Relaxed structures from a DFT study of these cases:
- bis(tert-butylimido)bis(dimethylamido)molybdenum adsorbed on amorphous MoO3 with 4.1 OH per nm² (a model of molybdenum's native oxide)
- the reaction O-H* + Mo(NtBu)2(NMe2)2 → O-Mo(NtBu)2(NMe2)* + HNMe2 (Mo(NtBu)2(NMe2)2 = bis(tert-butylimido)bis(dimethylamido)molybdenum) on amorphous MoO3 with 4.1 OH per nm² (a model of molybdenum's native oxide)
- the reaction O-H* + Mo(NtBu)2(NMe2)2 → O-Mo(NtBu)(NHtBu)(NMe2)2* (Mo(NtBu)2(NMe2)2 = bis(tert-butylimido)bis(dimethylamido)molybdenum) on amorphous MoO3 with 4.1 OH per nm² (a model of molybdenum's native oxide)
- the reaction Mo(NtBu)2(NMe2)2 → Mo(NtBu)2(NMe2)* + NMe2* (Mo(NtBu)2(NMe2)2 = bis(tert-butylimido)bis(dimethylamido)molybdenum) on amorphous MoO3 with 4.1 OH per nm² (a model of molybdenum's native oxide)

They can include metastable forms and reference structures, such as a clean host or a free molecule. Learned potentials proposed many of the starting structures, and made any amorphous part.

A slab (C12H36Mo25N4O75), relaxed in r2SCAN+rVV10 with the first 43 atoms held:
152
Lattice="13 0 0 -6.5 11.2583 0 0 0 35" pbc="T T F"
O -2.151 4.494 6
O -0.95 9.185 7.228
O 8.567 1.091 7.396
Mo -2.117 4.834 7.626
O -1.539 6.527 7.747
O 6.435 5.624 7.984
O 9.152 5.327 8.115
O -0.499 4.087 8.322
O 10.257 3.019 8.429
O 5.813 8.746 8.506
O 2.169 2.164 8.592
O 3.189 4.625 8.637
Mo -1.074 8.255 8.609
O 0.763 7.199 8.722
Mo 8.963 1.84 8.828
O 2.924 8.847 8.979
O 7.749 3.328 9.081
Mo 7.602 5.463 9.164
O -2.623 8.65 9.317
O 4.824 2.537 9.488
Mo 2.947 3.269 9.6
O 0.022 9.267 9.84
O 9.829 0.616 9.915
O -0.38 1.605 9.936
O 7.693 7.056 9.885
Mo 1.635 8.255 9.87
Mo -0.291 3.282 9.985
O -5.095 9.765 10.029
O 7.378 1.193 10.089
Mo 6.277 8.704 10.109
O -2.503 11.09 10.23
Mo 6.331 2.698 10.397
O 1.331 3.843 10.587
O 6.424 4.612 10.554
O -1.199 6.78 10.633
O 5.244 7.024 10.683
O 5.21 9.742 10.908
Mo -3.538 9.984 10.949
O 9.081 5.018 10.977
O -1.529 3.874 11.064
O 2.178 7.141 11.236
O 3.85 4.557 11.278
O 2.118 9.838 11.312
O 3.047 2.056 11.452
Mo 9.023 0.251 11.624
O 9.075 2.451 11.694
Mo 4.91 5.761 11.889
O 5.961 2.426 12.05
O -2.711 8.59 11.975
Mo 9.677 4.036 12.269
Mo -1.506 7.235 12.258
O -4.088 10.896 12.349
O 7.128 8.266 12.381
O 10.334 0.204 12.655
O 0.159 7.737 12.771
O 7.55 0.505 12.856
O -2.135 5.75 12.942
O 0.832 1.998 12.971
Mo 2.754 1.69 13.128
O 6.114 5.147 13.109
O 3.907 6.674 13.082
Mo 1.96 7.068 13.217
O 11.093 3.084 13.493
O 4.528 0.755 13.631
O 8.607 4.396 13.597
O 3.259 3.1 13.893
O 1.474 5.587 13.854
Mo 6.283 1.168 13.982
Mo 7.062 8.377 14.114
Mo -0.516 2.253 14.211
O -1.886 8.049 14.449
O 2.189 8.196 14.49
O 6.611 2.824 14.599
O 5.637 9.258 14.65
O -4.521 9.161 14.777
O 11.971 0.739 14.927
O 2.09 0.761 14.903
Mo 6.792 4.749 14.897
O 7.173 6.725 14.89
H 2.805 9.538 14.998
H -2.26 10.783 14.955
O 3.277 10.372 15.303
O 6.544 0.227 15.356
O 0.103 3.259 15.441
H -0.802 4.688 15.822
O 5.404 4.852 15.812
O -2.499 10.414 15.833
H 8.548 6.862 15.961
Mo -2.455 8.401 16.036
O -1.514 5.321 16.072
H 2.289 4.518 16.248
O 8.137 4.608 16.193
Mo 4.821 10.433 16.26
O -3.575 6.863 16.407
Mo -4.438 11.051 16.404
O 6.845 10.62 16.642
O 10.313 2.911 16.656
Mo 9.941 4.585 16.823
H 3.422 5.567 17.121
O -1.158 8.166 17.058
H 10.707 1.444 17.152
H 6.62 1.831 17.161
C 2.473 5.042 17.195
O 4.73 9.067 17.223
H 1.66 5.77 17.326
O 10.9 0.501 17.441
O -3.842 9.323 17.389
O 2.393 0.905 17.616
H 0.782 3.05 17.68
H 6.012 6.924 17.73
H 6.663 3.49 17.82
H -4.539 8.763 17.751
H 5.133 0.203 18.15
C 6.549 2.441 18.072
N 2.486 4.104 18.301
H 7.418 6.069 18.419
O 9.904 4.886 18.481
C 1.173 3.554 18.57
C 6.623 6.788 18.622
H 7.389 2.139 18.717
N 5.287 2.21 18.738
H 0.473 4.365 18.82
H 7.076 7.751 18.888
C 5.095 0.812 19.063
H 4.051 7.546 19.293
H 1.211 2.844 19.391
Mo 4.095 3.665 19.381
N 5.086 5.106 19.406
H 4.137 0.652 19.551
H 5.901 0.46 19.723
C 5.761 6.313 19.803
C 4.701 7.365 20.148
H 5.18 8.308 20.422
H 7.385 5.254 20.771
N 3.474 3.142 20.936
C 6.659 6.032 21.011
H 4.094 7.021 20.987
H 7.203 6.937 21.291
H 6.06 5.708 21.861
H 1.111 2.503 21.967
H 3.017 0.873 22.229
H 1.388 4.241 22.166
C 3.183 3.034 22.338
C 1.676 3.251 22.524
H 4.639 1.455 22.639
C 3.572 1.622 22.795
H 3.722 5.083 22.779
H 5.042 3.923 22.998
C 3.971 4.08 23.129
H 1.413 3.17 23.581
H 3.349 1.494 23.857
H 3.735 4.012 24.193

A slab (C12H36Mo25N4O75), relaxed in r2SCAN+rVV10 with the first 43 atoms held:
152
Lattice="13 0 0 -6.5 11.2583 0 0 0 35" pbc="T T F"
O -2.151 4.494 6
O -0.95 9.185 7.228
O 8.567 1.091 7.396
Mo -2.117 4.834 7.626
O -1.539 6.527 7.747
O 6.435 5.624 7.984
O 9.152 5.327 8.115
O -0.499 4.087 8.322
O 10.257 3.019 8.429
O 5.813 8.746 8.506
O 2.169 2.164 8.592
O 3.189 4.625 8.637
Mo -1.074 8.255 8.609
O 0.763 7.199 8.722
Mo 8.963 1.84 8.828
O 2.924 8.847 8.979
O 7.749 3.328 9.081
Mo 7.602 5.463 9.164
O -2.623 8.65 9.317
O 4.824 2.537 9.488
Mo 2.947 3.269 9.6
O 0.022 9.267 9.84
O 9.829 0.616 9.915
O -0.38 1.605 9.936
O 7.693 7.056 9.885
Mo 1.635 8.255 9.87
Mo -0.291 3.282 9.985
O -5.095 9.765 10.029
O 7.378 1.193 10.089
Mo 6.277 8.704 10.109
O -2.503 11.09 10.23
Mo 6.331 2.698 10.397
O 1.331 3.843 10.587
O 6.424 4.612 10.554
O -1.199 6.78 10.633
O 5.244 7.024 10.683
O 5.21 9.742 10.908
Mo -3.538 9.984 10.949
O 9.081 5.018 10.977
O -1.529 3.874 11.064
O 2.178 7.141 11.236
O 3.85 4.557 11.278
O 2.118 9.838 11.312
O 3.05 2.056 11.45
Mo 9.03 0.248 11.624
O 9.083 2.451 11.681
Mo 4.904 5.766 11.895
O -2.715 8.585 11.975
O 5.964 2.428 12.051
Mo 9.675 4.033 12.264
Mo -1.509 7.23 12.258
O 7.129 8.298 12.429
O -4.085 10.892 12.355
O 10.331 0.2 12.672
O 7.553 0.512 12.831
O 0.152 7.743 12.77
O -2.131 5.739 12.942
O 0.814 1.939 12.956
Mo 2.756 1.688 13.12
O 6.104 5.166 13.092
O 3.895 6.686 13.092
Mo 1.966 7.093 13.218
O 11.08 3.048 13.489
O 4.508 0.789 13.638
O 8.591 4.384 13.587
O 3.19 3.123 13.888
O 1.472 5.626 13.884
Mo 6.292 1.151 13.984
Mo -0.525 2.219 14.194
Mo 7.072 8.389 14.162
O -1.909 8.039 14.453
O 2.19 8.247 14.471
O 6.66 2.753 14.634
O 5.654 9.273 14.729
O -4.514 9.177 14.837
O 2.091 0.774 14.92
Mo 6.82 4.756 14.894
O 7.183 6.739 14.928
H -2.263 10.794 14.932
O 11.976 0.728 14.97
H 2.814 9.532 15.06
O 6.542 0.127 15.303
O 0.119 3.266 15.381
O 3.286 10.344 15.428
H -0.85 4.71 15.724
O 5.435 4.772 15.824
O -2.489 10.431 15.816
H 2.355 4.268 15.956
H 8.557 6.871 16.009
Mo -2.457 8.415 16.042
O -1.533 5.333 16.052
O 8.221 4.571 16.213
Mo 4.855 10.437 16.329
Mo -4.391 11.097 16.432
O -3.579 6.913 16.478
O 10.409 2.89 16.749
O -6.098 10.686 16.71
Mo 9.96 4.557 16.863
C 2.418 4.795 16.918
H 3.363 5.333 16.938
H 1.565 5.48 16.961
H 7.109 1.641 17.085
O -1.146 8.202 17.056
H 10.762 1.47 17.207
O 4.833 9.088 17.327
O -3.793 9.389 17.44
O 10.957 0.516 17.5
H 0.453 3.152 17.499
O 2.503 0.98 17.625
H 6.804 3.276 17.713
H 5.74 6.621 17.738
H -0.842 11.077 17.735
H -4.499 8.835 17.791
C 6.778 2.219 17.955
N 2.359 3.826 17.982
N 5.434 1.811 18.339
H 7.178 5.722 18.276
C 1.021 3.468 18.381
O 9.912 4.912 18.517
C 5.385 0.386 18.631
C 6.374 6.386 18.593
H 7.486 2.018 18.771
H 0.515 4.358 18.779
H 4.39 0.083 18.949
Mo 4.059 3.061 18.977
H 6.812 7.317 18.962
H 1.035 2.679 19.125
N 4.941 4.541 19.207
H 3.789 6.944 19.339
H 6.108 0.136 19.419
C 5.554 5.741 19.719
C 4.442 6.691 20.176
N 3.42 2.414 20.467
H 7.241 4.669 20.555
H 4.879 7.616 20.557
C 6.477 5.374 20.884
H 3.846 6.229 20.964
H 6.976 6.273 21.252
H 1.048 1.708 21.427
H 2.942 0.037 21.525
H 5.908 4.929 21.7
H 1.346 3.413 21.808
C 3.127 2.172 21.854
H 4.564 0.556 22.005
C 1.622 2.388 22.057
C 3.498 0.718 22.17
H 3.682 4.164 22.496
H 4.994 2.977 22.593
C 3.924 3.129 22.741
H 1.358 2.199 23.1
H 3.266 0.487 23.211
H 3.69 2.955 23.793
